Relaxed structures from a DFT study of an adlayer of RhCp on Si-terminated MnP-type RhSi(011) (axes b < a < c)

They can include metastable forms and reference structures, such as a clean host or a free molecule. Learned potentials proposed many of the starting structures, and made any amorphous part.

A slab (C35H35Rh55Si48), relaxed in rev-vdW-DF2 with the first 48 atoms held:
173
Lattice="13.2151 0 0 -5.5688 11.9845 0 0 0 27.5" pbc="T T F"
Si 12.645 1.027 6
Si 5.431 1.414 6
Si 7.949 4.023 6
Si 0.735 4.41 6
Si 3.253 7.019 6
Si 9.255 7.406 6
Si -1.443 10.016 6
Si 4.559 10.403 6
Rh 10.353 0.718 6.726
Rh 1.421 2.201 6.726
Rh 5.657 3.714 6.726
Rh 9.94 5.197 6.726
Rh 0.961 6.71 6.726
Rh 5.244 8.194 6.726
Rh -3.735 9.707 6.726
Rh 0.548 11.19 6.726
Rh 3.475 0.243 6.992
Rh 7.711 1.756 6.992
Rh -1.221 3.239 6.992
Rh 3.015 4.752 6.992
Rh 7.298 6.235 6.992
Rh -1.681 7.748 6.992
Rh 2.602 9.231 6.992
Rh 6.838 10.744 6.992
Si 3.701 2.543 7.718
Si 9.702 2.93 7.718
Si -0.995 5.539 7.718
Si 5.006 5.926 7.718
Si 7.524 8.535 7.718
Si 0.31 8.922 7.718
Si 2.828 11.531 7.718
Si -4.386 11.918 7.718
Si 0.161 2.173 8.795
Si 6.162 2.559 8.795
Si 8.68 5.169 8.795
Si 1.466 5.556 8.795
Si 3.984 8.165 8.795
Si -3.23 8.552 8.795
Si -0.712 11.161 8.795
Si 5.289 11.548 8.795
Rh 6.848 0.35 9.521
Rh 11.084 1.863 9.521
Rh 2.152 3.346 9.521
Rh 6.388 4.859 9.521
Rh -2.544 6.343 9.521
Rh 1.692 7.856 9.521
Rh 5.975 9.339 9.521
Rh -3.004 10.852 9.521
Rh 4.227 1.396 9.741
Rh 3.754 5.931 9.735
Rh 8.054 7.387 9.736
Rh -0.949 8.93 9.734
Rh 3.358 10.373 9.737
Rh 8.444 2.937 9.77
Rh -0.467 4.378 9.755
Rh 7.569 11.92 9.768
Si -0.281 6.707 10.414
Si 9.122 0.718 10.469
Si 1.946 1.086 10.496
Si 4.443 3.693 10.467
Si 10.471 4.079 10.495
Si 5.752 7.082 10.461
Si 8.225 9.708 10.485
Si 1.08 10.05 10.472
Si 5.568 0.477 11.608
Si 2.244 6.721 11.612
Si 4.732 9.381 11.612
Si -2.437 9.769 11.634
Si 11.675 0.785 11.681
Si 0.896 3.36 11.667
Si 6.936 3.767 11.682
Si 9.444 6.343 11.672
Rh 2.93 4.507 12.079
Rh 7.106 6.104 12.145
Rh -1.766 7.526 12.119
Rh 3.32 0.11 12.232
Rh 7.64 1.538 12.219
Rh -1.422 3.115 12.257
Rh 2.434 9.096 12.302
Rh 6.779 10.514 12.26
Rh 0.216 5.582 12.4
Rh -0.216 10.112 12.43
Rh 0.705 1.091 12.479
Rh 9.209 4.093 12.469
Rh 4.45 7.083 12.454
Rh 8.832 8.59 12.45
Rh 4.101 11.581 12.463
Rh 4.939 2.644 12.576
Si 0.523 7.893 13.07
Si 1.827 11.251 13.065
Si 9.866 1.862 13.211
Si 6.649 8.197 13.238
Si 5.151 4.946 13.346
Si -4.206 10.87 13.255
Si 2.652 2.16 13.442
Si -1.968 5.206 13.504
Rh 4.85 9.363 14.134
Rh 5.72 0.386 14.187
Rh 3.335 4.049 14.625
Rh -0.921 7.033 14.64
Rh 2.277 0.233 14.822
Rh 10.623 3.293 14.829
Rh 6.329 6.447 14.755
H 0.598 4.742 14.889
H 9.156 6.42 14.871
H 7.852 4.062 14.986
H 2.41 6.762 15.043
H -1.893 9.701 15.054
H 5.935 11.858 15.109
H 3.269 11.727 15.233
H 0.737 9.37 15.446
H 5.443 3.001 15.51
C 1.498 4.743 15.498
C 8.315 6.2 15.523
C 3.938 10.921 15.504
C 5.367 11.009 15.477
H 7.808 1.706 15.635
C 7.611 4.935 15.59
C 2.447 5.822 15.59
C -1.435 8.898 15.627
C 6.833 1.269 15.837
C 5.583 1.961 15.779
C -0.033 8.722 15.85
C 3.586 9.636 16.027
H -4.072 9.803 15.99
C 5.89 9.807 16.041
H 13.179 0.01 16.102
C 4.548 1.062 16.202
H 2.587 9.242 16.182
H 6.941 9.607 16.207
H -0.476 1.893 16.262
C 0.985 11.912 16.266
H 3.514 1.326 16.445
C 1.95 3.691 16.357
H -3.182 7.757 16.449
C -2.112 7.869 16.358
C 4.787 8.965 16.389
C 11.852 2.472 16.492
H 1.465 2.735 16.506
C 3.454 5.429 16.515
C 7.776 7.045 16.537
H 1.71 11.147 16.509
C -0.411 11.793 16.468
H -0.57 4.563 16.613
C -3.896 10.662 16.635
C -4.644 11.895 16.596
H 10.241 0.918 16.711
C 10.532 1.96 16.692
C -1.413 3.89 16.666
C 6.689 5.011 16.678
C 0.144 7.595 16.709
H 4.317 6.02 16.787
H 8.095 8.052 16.79
H -0.932 10.915 16.822
C 9.666 3.063 16.927
C 10.45 4.256 16.913
H 4.844 8.004 16.882
C 3.168 4.11 16.969
H 6.036 4.217 17.025
C -1.137 7.09 17.044
H 8.605 3.01 17.144
H 10.066 5.256 17.078
H 1.09 7.21 17.079
C 6.766 6.313 17.224
H 3.755 3.527 17.677
H -1.331 6.285 17.745
C 1.284 0.638 17.788
C -3.107 10.668 17.807
H 0.85 1.58 18.116
H 6.184 6.684 18.067
H -2.433 9.874 18.128
C -3.346 11.876 18.502
H 2.698 0.19 19.436

A slab (C35H35Rh55Si48), relaxed in rev-vdW-DF2 with the first 48 atoms held:
173
Lattice="13.2151 0 0 -5.5688 11.9845 0 0 0 27.5" pbc="T T F"
Si 12.645 1.027 6
Si 5.431 1.414 6
Si 7.949 4.023 6
Si 0.735 4.41 6
Si 3.253 7.019 6
Si 9.255 7.406 6
Si -1.443 10.016 6
Si 4.559 10.403 6
Rh 10.353 0.718 6.726
Rh 1.421 2.201 6.726
Rh 5.657 3.714 6.726
Rh 9.94 5.197 6.726
Rh 0.961 6.71 6.726
Rh 5.244 8.194 6.726
Rh -3.735 9.707 6.726
Rh 0.548 11.19 6.726
Rh 3.475 0.243 6.992
Rh 7.711 1.756 6.992
Rh -1.221 3.239 6.992
Rh 3.015 4.752 6.992
Rh 7.298 6.235 6.992
Rh -1.681 7.748 6.992
Rh 2.602 9.231 6.992
Rh 6.838 10.744 6.992
Si 3.701 2.543 7.718
Si 9.702 2.93 7.718
Si -0.995 5.539 7.718
Si 5.006 5.926 7.718
Si 7.524 8.535 7.718
Si 0.31 8.922 7.718
Si 2.828 11.531 7.718
Si -4.386 11.918 7.718
Si 0.161 2.173 8.795
Si 6.162 2.559 8.795
Si 8.68 5.169 8.795
Si 1.466 5.556 8.795
Si 3.984 8.165 8.795
Si -3.23 8.552 8.795
Si -0.712 11.161 8.795
Si 5.289 11.548 8.795
Rh 6.848 0.35 9.521
Rh 11.084 1.863 9.521
Rh 2.152 3.346 9.521
Rh 6.388 4.859 9.521
Rh -2.544 6.343 9.521
Rh 1.692 7.856 9.521
Rh 5.975 9.339 9.521
Rh -3.004 10.852 9.521
Rh 3.754 5.931 9.744
Rh -0.947 8.926 9.731
Rh 3.357 10.383 9.737
Rh 7.565 11.914 9.738
Rh 4.229 1.396 9.75
Rh 8.45 2.957 9.774
Rh -0.475 4.38 9.76
Rh 8.051 7.385 9.789
Si -0.281 6.702 10.426
Si 9.127 0.728 10.464
Si 1.956 1.059 10.47
Si 4.459 3.697 10.487
Si 10.464 4.09 10.524
Si 8.236 9.713 10.47
Si 1.066 10.057 10.453
Si 5.781 7.038 10.552
Si 5.573 0.474 11.612
Si 0.874 3.412 11.633
Si 2.21 6.701 11.602
Si 4.738 9.362 11.571
Si -2.434 9.731 11.614
Si 11.656 0.798 11.651
Si 6.92 3.83 11.721
Si 9.392 6.353 11.716
Rh 2.952 4.505 12.133
Rh -1.766 7.502 12.111
Rh 7.654 1.558 12.182
Rh 2.415 9.085 12.23
Rh 6.76 10.559 12.203
Rh 3.323 0.13 12.328
Rh -1.426 3.116 12.292
Rh 0.698 1.117 12.427
Rh 0.21 5.581 12.43
Rh 7.043 6.14 12.39
Rh 4.383 7.09 12.432
Rh 8.79 8.581 12.444
Rh -0.22 10.121 12.43
Rh 9.198 4.101 12.503
Rh 4.128 11.597 12.5
Rh 4.963 2.635 12.606
Si 1.892 11.236 12.994
Si 0.516 7.889 13.091
Si -4.132 10.89 13.054
Si 9.873 1.851 13.238
Si 2.646 2.271 13.159
Si 5.037 4.93 13.48
Si -1.986 5.211 13.549
Si 6.87 8.131 13.726
Rh 4.913 9.332 13.92
Rh 5.869 0.427 14.135
Rh 3.229 3.828 14.734
Rh -0.965 7.076 14.651
Rh 7.712 10.086 14.721
H 0.418 3.143 14.899
Rh 10.533 3.311 14.869
Rh 5.574 6.688 14.928
H 2.521 9.405 14.926
H -0.711 9.941 15.004
H 0.116 0.991 15.117
H 3.038 6.895 15.165
H 6.939 2.838 15.264
H 1.054 5.706 15.294
H 7.57 5.111 15.37
H -3.116 8.798 15.378
H 8.433 0.581 15.457
C 1.222 3.487 15.549
C 3.402 9.07 15.476
C 6.592 1.867 15.604
C -0.9 9.056 15.61
C 0.178 0.086 15.718
C 7.377 0.669 15.699
C 3.659 7.645 15.654
C 1.556 4.864 15.77
C -2.184 8.462 15.825
H -3.184 11.636 15.795
C 5.276 1.543 16.05
H 4.451 2.241 16.074
C -4.2 11.357 16.071
H 5.669 11.593 16.09
C 7.033 5.631 16.175
C 6.709 11.334 16.231
C 0.961 11.602 16.172
H 8.275 7.506 16.322
C 0.07 8.267 16.312
C 5.225 0.16 16.367
C 2.083 2.702 16.381
H 1.143 8.434 16.355
H 1.274 10.586 16.383
H 2.083 1.623 16.473
C -2.013 7.369 16.729
C 3.889 9.732 16.66
H -1.205 11.598 16.741
H 10.091 0.972 16.804
C 10.305 2.033 16.767
H -0.669 2.11 16.806
C 11.599 2.635 16.773
C 9.337 3.074 16.791
C -1.785 4.05 16.819
C 10.029 4.32 16.818
H -0.981 4.773 16.819
C 2.569 4.917 16.768
C 7.673 6.764 16.84
C -4.583 10.213 16.84
H 8.264 2.965 16.861
H 9.52 5.273 16.852
C 4.383 7.497 16.881
C 7.218 10.195 16.935
H 3.76 10.788 16.889
C -0.627 7.235 17.007
C 2.913 3.593 17.123
H 5.835 3.951 17.108
C 6.389 4.876 17.245
H 2.977 5.817 17.205
H -2.812 6.785 17.163
H -3.911 9.495 17.298
H 4.627 6.582 17.414
H 6.636 9.42 17.416
C 4.487 8.792 17.482
H -0.166 6.508 17.672
H 3.663 3.309 17.858
C 7.402 6.702 18.192
C 6.609 5.524 18.442
H 4.929 8.981 18.459
H 7.718 7.42 18.95
H 6.237 5.211 19.419

A slab (C35H35Rh55Si48), relaxed in rev-vdW-DF2 with the first 48 atoms held:
173
Lattice="13.2151 0 0 -5.5688 11.9845 0 0 0 27.5" pbc="T T F"
Si 12.645 1.027 6
Si 5.431 1.414 6
Si 7.949 4.023 6
Si 0.735 4.41 6
Si 3.253 7.019 6
Si 9.255 7.406 6
Si -1.443 10.016 6
Si 4.559 10.403 6
Rh 10.353 0.718 6.726
Rh 1.421 2.201 6.726
Rh 5.657 3.714 6.726
Rh 9.94 5.197 6.726
Rh 0.961 6.71 6.726
Rh 5.244 8.194 6.726
Rh -3.735 9.707 6.726
Rh 0.548 11.19 6.726
Rh 3.475 0.243 6.992
Rh 7.711 1.756 6.992
Rh -1.221 3.239 6.992
Rh 3.015 4.752 6.992
Rh 7.298 6.235 6.992
Rh -1.681 7.748 6.992
Rh 2.602 9.231 6.992
Rh 6.838 10.744 6.992
Si 3.701 2.543 7.718
Si 9.702 2.93 7.718
Si -0.995 5.539 7.718
Si 5.006 5.926 7.718
Si 7.524 8.535 7.718
Si 0.31 8.922 7.718
Si 2.828 11.531 7.718
Si -4.386 11.918 7.718
Si 0.161 2.173 8.795
Si 6.162 2.559 8.795
Si 8.68 5.169 8.795
Si 1.466 5.556 8.795
Si 3.984 8.165 8.795
Si -3.23 8.552 8.795
Si -0.712 11.161 8.795
Si 5.289 11.548 8.795
Rh 6.848 0.35 9.521
Rh 11.084 1.863 9.521
Rh 2.152 3.346 9.521
Rh 6.388 4.859 9.521
Rh -2.544 6.343 9.521
Rh 1.692 7.856 9.521
Rh 5.975 9.339 9.521
Rh -3.004 10.852 9.521
Rh 4.229 1.397 9.75
Rh 3.755 5.933 9.744
Rh -0.947 8.927 9.732
Rh 3.357 10.383 9.738
Rh 7.566 11.915 9.739
Rh 8.45 2.957 9.774
Rh -0.475 4.38 9.759
Rh 8.051 7.385 9.79
Si -0.281 6.702 10.425
Si 9.125 0.729 10.467
Si 1.956 1.06 10.472
Si 4.458 3.698 10.488
Si 10.464 4.091 10.521
Si 8.236 9.714 10.471
Si 1.068 10.057 10.454
Si 5.781 7.039 10.555
Si 5.572 0.478 11.609
Si 0.875 3.412 11.633
Si 2.212 6.705 11.604
Si 4.739 9.365 11.572
Si -2.433 9.733 11.611
Si 11.657 0.798 11.651
Si 6.919 3.833 11.723
Si 9.392 6.355 11.717
Rh 2.953 4.508 12.135
Rh -1.765 7.503 12.111
Rh 7.651 1.559 12.188
Rh 2.416 9.09 12.236
Rh 6.762 10.563 12.204
Rh 3.324 0.135 12.329
Rh -1.426 3.116 12.287
Rh 0.698 1.121 12.431
Rh 0.212 5.58 12.426
Rh 7.044 6.144 12.395
Rh 4.382 7.097 12.437
Rh 8.791 8.585 12.448
Rh -0.222 10.122 12.428
Rh 9.197 4.102 12.499
Rh 4.125 11.597 12.503
Rh 4.962 2.639 12.607
Si -4.128 10.893 13.049
Si 1.887 11.242 13
Si 0.514 7.889 13.09
Si 9.872 1.851 13.235
Si 2.643 2.276 13.169
Si 5.039 4.937 13.479
Si -1.985 5.211 13.54
Si 6.882 8.131 13.745
Rh 4.927 9.339 13.919
Rh 5.843 0.418 14.133
Rh -0.96 7.064 14.649
Rh 3.233 3.842 14.737
Rh 7.716 10.101 14.721
Rh 10.531 3.316 14.861
H 0.381 3.372 14.917
Rh 5.57 6.697 14.934
H 2.532 9.408 14.903
H -0.823 9.925 14.969
H 0.065 1.019 15.091
H 6.729 2.876 15.334
H 1.226 5.874 15.333
H 3.102 6.929 15.257
H 7.553 5.123 15.398
H -3.172 8.691 15.412
H 8.368 0.721 15.488
C 3.412 9.117 15.479
C 6.445 1.876 15.645
C 1.212 3.651 15.564
C -0.964 9.042 15.591
C 0.157 0.117 15.696
C 7.307 0.731 15.721
C 3.703 7.709 15.722
H -3.194 11.724 15.749
C 1.663 4.992 15.798
C -2.219 8.396 15.841
C -4.199 11.419 16.038
C 5.146 1.451 16.059
H 4.271 2.082 16.077
H 5.667 11.58 16.111
C 7.019 5.655 16.198
C 6.714 11.346 16.235
C 0.958 11.598 16.159
C 5.188 0.063 16.349
C 0.052 8.303 16.28
H 1.119 8.511 16.298
C 2.007 2.787 16.385
H 8.289 7.512 16.351
H 1.335 10.601 16.352
H 1.91 1.712 16.47
C 3.872 9.841 16.633
H -1.209 11.438 16.7
H 10.087 0.972 16.779
C 10.291 2.036 16.75
H -0.684 2.13 16.82
C 11.58 2.647 16.777
H 8.24 2.952 16.803
C 9.314 3.07 16.758
C -1.815 4.061 16.824
C 9.998 4.32 16.799
H -1.016 4.79 16.839
C 2.694 4.946 16.781
H 9.483 5.272 16.825
C -1.981 7.325 16.755
C -4.544 10.274 16.823
H 3.713 10.902 16.814
C 7.678 6.776 16.867
C 7.258 10.223 16.94
C -0.585 7.249 17
C 4.405 7.634 16.966
C 2.919 3.594 17.124
H 5.79 3.995 17.129
H 3.192 5.797 17.222
H -2.743 6.713 17.218
C 6.361 4.909 17.268
H -3.847 9.578 17.279
H 6.702 9.439 17.438
H 4.705 6.747 17.518
C 4.48 8.952 17.506
H -0.079 6.544 17.656
H 3.647 3.239 17.85
C 7.408 6.714 18.217
C 6.594 5.549 18.466
H 4.912 9.198 18.476
H 7.738 7.425 18.976
H 6.219 5.24 19.442

A slab (C40H40Rh56Si48), relaxed in rev-vdW-DF2 with the first 48 atoms held:
184
Lattice="13.2151 0 0 -5.5688 11.9845 0 0 0 27.5" pbc="T T F"
Si 12.645 1.027 6
Si 5.431 1.414 6
Si 7.949 4.023 6
Si 0.735 4.41 6
Si 3.253 7.019 6
Si 9.255 7.406 6
Si -1.443 10.016 6
Si 4.559 10.403 6
Rh 10.353 0.718 6.726
Rh 1.421 2.201 6.726
Rh 5.657 3.714 6.726
Rh 9.94 5.197 6.726
Rh 0.961 6.71 6.726
Rh 5.244 8.194 6.726
Rh -3.735 9.707 6.726
Rh 0.548 11.19 6.726
Rh 3.475 0.243 6.992
Rh 7.711 1.756 6.992
Rh -1.221 3.239 6.992
Rh 3.015 4.752 6.992
Rh 7.298 6.235 6.992
Rh -1.681 7.748 6.992
Rh 2.602 9.231 6.992
Rh 6.838 10.744 6.992
Si 3.701 2.543 7.718
Si 9.702 2.93 7.718
Si -0.995 5.539 7.718
Si 5.006 5.926 7.718
Si 7.524 8.535 7.718
Si 0.31 8.922 7.718
Si 2.828 11.531 7.718
Si -4.386 11.918 7.718
Si 0.161 2.173 8.795
Si 6.162 2.559 8.795
Si 8.68 5.169 8.795
Si 1.466 5.556 8.795
Si 3.984 8.165 8.795
Si -3.23 8.552 8.795
Si -0.712 11.161 8.795
Si 5.289 11.548 8.795
Rh 6.848 0.35 9.521
Rh 11.084 1.863 9.521
Rh 2.152 3.346 9.521
Rh 6.388 4.859 9.521
Rh -2.544 6.343 9.521
Rh 1.692 7.856 9.521
Rh 5.975 9.339 9.521
Rh -3.004 10.852 9.521
Rh 4.21 1.397 9.719
Rh 3.751 5.941 9.738
Rh 8.034 7.39 9.719
Rh 7.574 11.933 9.738
Rh 8.454 2.919 9.757
Rh -0.45 4.393 9.772
Rh -0.938 8.911 9.757
Rh 3.373 10.385 9.772
Si 1.908 1.123 10.508
Si 4.38 3.721 10.529
Si 10.512 4.041 10.527
Si 5.731 7.116 10.508
Si 8.203 9.714 10.529
Si 1.121 10.033 10.527
Si 9.146 0.705 10.561
Si -0.246 6.697 10.561
Si 5.605 0.458 11.516
Si 9.429 6.45 11.516
Si 6.896 3.684 11.588
Si -2.496 9.677 11.588
Si 11.675 0.897 11.708
Si 0.98 3.486 11.68
Si 2.284 6.889 11.708
Si 4.803 9.478 11.68
Rh 3.292 0.007 12.097
Rh 7.115 5.999 12.097
Rh 7.655 1.542 12.281
Rh 3.032 4.717 12.253
Rh -1.737 7.534 12.281
Rh 6.855 10.709 12.253
Rh -1.351 3.214 12.41
Rh 9.119 4.09 12.384
Rh 2.472 9.207 12.41
Rh -0.273 10.082 12.384
Rh 0.728 1.205 12.535
Rh 4.551 7.197 12.535
Rh 4.951 2.661 12.559
Rh 0.326 5.701 12.639
Rh 8.775 8.654 12.559
Rh 4.149 11.694 12.639
Si 9.868 2.037 13.322
Si 5.213 4.903 13.274
Si 0.476 8.029 13.322
Si -4.178 10.895 13.274
Si -1.98 5.269 13.357
Si 1.843 11.262 13.357
Si 2.945 1.729 13.661
Si 6.768 7.721 13.661
Rh 5.419 0.371 13.882
Rh 9.242 6.364 13.882
Rh 1.491 3.45 14.087
Rh 5.314 9.443 14.087
Rh 6.831 5.705 14.817
Rh -2.561 11.697 14.817
Rh 10.009 3.892 14.968
Rh 0.617 9.884 14.968
H 9.689 0.057 15.145
H 0.297 6.049 15.146
C 0.775 5.123 15.431
H 2.945 5.678 15.424
C 4.598 11.115 15.431
H 6.768 11.67 15.424
H 7.183 1.673 15.502
H -2.209 7.665 15.502
C 2.177 4.938 15.627
C 6 10.931 15.627
C 6.42 0.933 15.73
H -0.944 3.715 15.674
H 4.818 4.237 15.689
C -2.972 6.925 15.73
H 2.879 9.707 15.674
H -4.574 10.229 15.689
H 4.671 2.265 15.844
C 0.121 3.896 15.773
H 8.495 8.257 15.844
C 3.944 9.888 15.773
C 5.051 1.254 15.909
H 11.351 1.833 15.917
C 8.874 7.246 15.909
H 1.959 7.826 15.918
C 2.367 3.639 16.188
C 6.191 9.632 16.188
H 8.763 1.226 16.312
C 1.102 2.988 16.254
H -0.629 7.218 16.312
C 4.925 8.98 16.254
C 5.459 4.758 16.402
C 10.476 5.619 16.37
C -3.933 10.75 16.402
C 1.084 11.611 16.37
C 4.348 0.131 16.517
C 8.171 6.123 16.517
H 0.946 1.986 16.633
C 10.683 2.368 16.603
H 3.296 3.24 16.578
H 4.77 7.978 16.633
C 1.291 8.36 16.603
H 7.119 9.233 16.578
C 9.216 5.111 16.774
H -1.787 5.337 16.817
C -0.175 11.103 16.774
H 2.036 11.329 16.817
H 6.971 3.144 16.909
H -2.421 9.136 16.909
C 9.402 1.785 16.978
C 0.01 7.777 16.978
H 0.192 0.388 17.062
H 4.015 6.38 17.062
C 6.356 3.972 17.244
C -3.035 9.964 17.244
H 3.577 0.298 17.276
C 4.857 5.737 17.299
H 7.4 6.29 17.277
C -4.534 11.729 17.299
H 9.082 4.315 17.503
H -0.31 10.307 17.502
C 11.216 2.918 17.847
C 1.824 8.91 17.847
H -1.03 3.392 17.974
H 2.794 9.385 17.974
C 9.153 2.032 18.31
C -0.239 8.024 18.31
C 6.351 4.501 18.515
C -3.041 10.493 18.515
C 5.418 5.597 18.551
C -3.974 11.59 18.551
C 10.29 2.733 18.85
C 0.898 8.726 18.85
H 8.254 1.752 18.86
H -1.138 7.744 18.86
H 1.348 0.2 19.43
H 6.961 4.162 19.351
H 5.171 6.192 19.43
H -2.431 10.154 19.351
H 10.402 3.053 19.885
H 1.009 9.046 19.885

A slab (C40H40Rh56Si48), relaxed in rev-vdW-DF2 with the first 48 atoms held:
184
Lattice="13.2151 0 0 -5.5688 11.9845 0 0 0 27.5" pbc="T T F"
Si 12.645 1.027 6
Si 5.431 1.414 6
Si 7.949 4.023 6
Si 0.735 4.41 6
Si 3.253 7.019 6
Si 9.255 7.406 6
Si -1.443 10.016 6
Si 4.559 10.403 6
Rh 10.353 0.718 6.726
Rh 1.421 2.201 6.726
Rh 5.657 3.714 6.726
Rh 9.94 5.197 6.726
Rh 0.961 6.71 6.726
Rh 5.244 8.194 6.726
Rh -3.735 9.707 6.726
Rh 0.548 11.19 6.726
Rh 3.475 0.243 6.992
Rh 7.711 1.756 6.992
Rh -1.221 3.239 6.992
Rh 3.015 4.752 6.992
Rh 7.298 6.235 6.992
Rh -1.681 7.748 6.992
Rh 2.602 9.231 6.992
Rh 6.838 10.744 6.992
Si 3.701 2.543 7.718
Si 9.702 2.93 7.718
Si -0.995 5.539 7.718
Si 5.006 5.926 7.718
Si 7.524 8.535 7.718
Si 0.31 8.922 7.718
Si 2.828 11.531 7.718
Si -4.386 11.918 7.718
Si 0.161 2.173 8.795
Si 6.162 2.559 8.795
Si 8.68 5.169 8.795
Si 1.466 5.556 8.795
Si 3.984 8.165 8.795
Si -3.23 8.552 8.795
Si -0.712 11.161 8.795
Si 5.289 11.548 8.795
Rh 6.848 0.35 9.521
Rh 11.084 1.863 9.521
Rh 2.152 3.346 9.521
Rh 6.388 4.859 9.521
Rh -2.544 6.343 9.521
Rh 1.692 7.856 9.521
Rh 5.975 9.339 9.521
Rh -3.004 10.852 9.521
Rh -0.465 4.396 9.748
Rh 3.358 10.388 9.748
Rh 4.219 1.389 9.751
Rh 8.446 2.933 9.756
Rh 3.763 5.938 9.752
Rh 8.042 7.382 9.751
Rh -0.946 8.925 9.756
Rh 7.586 11.93 9.752
Si 9.115 0.721 10.526
Si 1.949 1.057 10.549
Si 4.439 3.71 10.49
Si 10.481 4.072 10.484
Si -0.277 6.713 10.527
Si 5.772 7.049 10.55
Si 8.262 9.703 10.49
Si 1.089 10.064 10.483
Si 5.601 0.438 11.586
Si 0.915 3.453 11.586
Si 6.928 3.793 11.644
Si 9.424 6.431 11.586
Si 4.739 9.445 11.587
Si -2.464 9.785 11.644
Si 11.676 0.837 11.65
Si 2.284 6.829 11.65
Rh 2.997 4.596 12.192
Rh 6.82 10.589 12.191
Rh 7.676 1.564 12.28
Rh -1.371 3.157 12.3
Rh -1.716 7.556 12.28
Rh 2.452 9.149 12.299
Rh 3.287 0.146 12.384
Rh 9.135 4.106 12.383
Rh 7.11 6.138 12.385
Rh -0.257 10.097 12.382
Rh 0.668 1.176 12.527
Rh 5.036 2.631 12.532
Rh 4.492 7.169 12.528
Rh 8.859 8.623 12.532
Rh 0.348 5.696 12.568
Rh 4.172 11.689 12.567
Si 9.877 1.996 13.296
Si 2.859 2.285 13.307
Si 5.162 4.941 13.263
Si -1.826 5.221 13.316
Si 0.486 7.988 13.296
Si 6.682 8.278 13.308
Si -4.229 10.933 13.262
Si 1.998 11.213 13.315
Rh 5.656 0.279 13.994
Rh 1.045 3.509 14.015
Rh 9.479 6.273 13.995
Rh 4.869 9.504 14.015
Rh 3.649 3.961 14.849
Rh 7.473 9.956 14.849
Rh 10.287 3.723 14.874
Rh 0.901 9.712 14.873
H 10.432 0.076 15.384
H 7.194 5.284 15.402
H 1.04 6.061 15.388
H -2.195 11.259 15.393
H 4.183 1.862 15.655
H -0.919 4.211 15.726
C 1.187 5.041 15.7
C 8.183 5.601 15.68
H 8.018 7.866 15.657
H 2.906 10.21 15.727
C 5.011 11.041 15.697
C -1.209 11.582 15.676
C 4.781 0.959 15.79
H 6.08 3.716 15.759
C 0.157 4.065 15.839
C 8.611 6.96 15.791
H -3.314 9.703 15.762
C 3.983 10.065 15.839
H 1.697 0.391 15.855
H 11.456 1.674 15.909
H 5.51 6.386 15.852
H 2.072 7.661 15.904
H 8.785 1.1 15.976
H -0.598 7.087 15.976
C 6.159 0.924 16.164
C 0.795 2.852 16.246
C 9.99 6.918 16.161
C 4.621 8.853 16.248
H 6.796 1.789 16.316
H -2.583 7.781 16.311
H 0.293 1.907 16.431
C 5.31 4.187 16.38
C 2.377 4.57 16.406
C 9.147 4.74 16.37
H 4.12 7.909 16.435
C -4.081 10.177 16.383
C 6.202 10.573 16.404
C -0.243 10.725 16.368
C 10.7 2.195 16.506
C 1.316 8.184 16.502
C 5.313 5.636 16.615
C 10.281 5.586 16.618
C -4.072 11.627 16.618
C 0.886 11.577 16.619
C 9.369 1.621 16.73
C 2.122 3.179 16.681
C -0.014 7.608 16.729
C 5.948 9.182 16.682
H 8.833 3.933 17.035
H 2.977 5.22 17.046
H -0.555 9.917 17.033
H 6.803 11.224 17.041
H -2.071 5.327 17.226
H 1.75 11.322 17.229
H 2.738 2.531 17.298
H 6.565 8.536 17.301
C 5.031 3.601 17.687
C -4.362 9.593 17.69
C 11.082 2.768 17.789
C 1.7 8.757 17.784
H 5.015 2.537 17.911
C 4.984 5.879 17.93
H 8.835 8.529 17.915
C -4.401 11.871 17.932
C 8.966 1.912 18.014
H -1.172 3.223 18.018
C -0.414 7.898 18.014
H 2.661 9.213 18.012
H 1.038 0.861 18.403
H 4.85 6.853 18.4
H 8.002 1.677 18.463
H -1.378 7.662 18.465
C 4.818 4.61 18.596
C -4.571 10.603 18.599
C 10.039 2.617 18.674
C 0.659 8.604 18.672
H 10.023 2.958 19.708
H 4.577 4.482 19.65
H 0.645 8.946 19.706
H -4.812 10.476 19.654
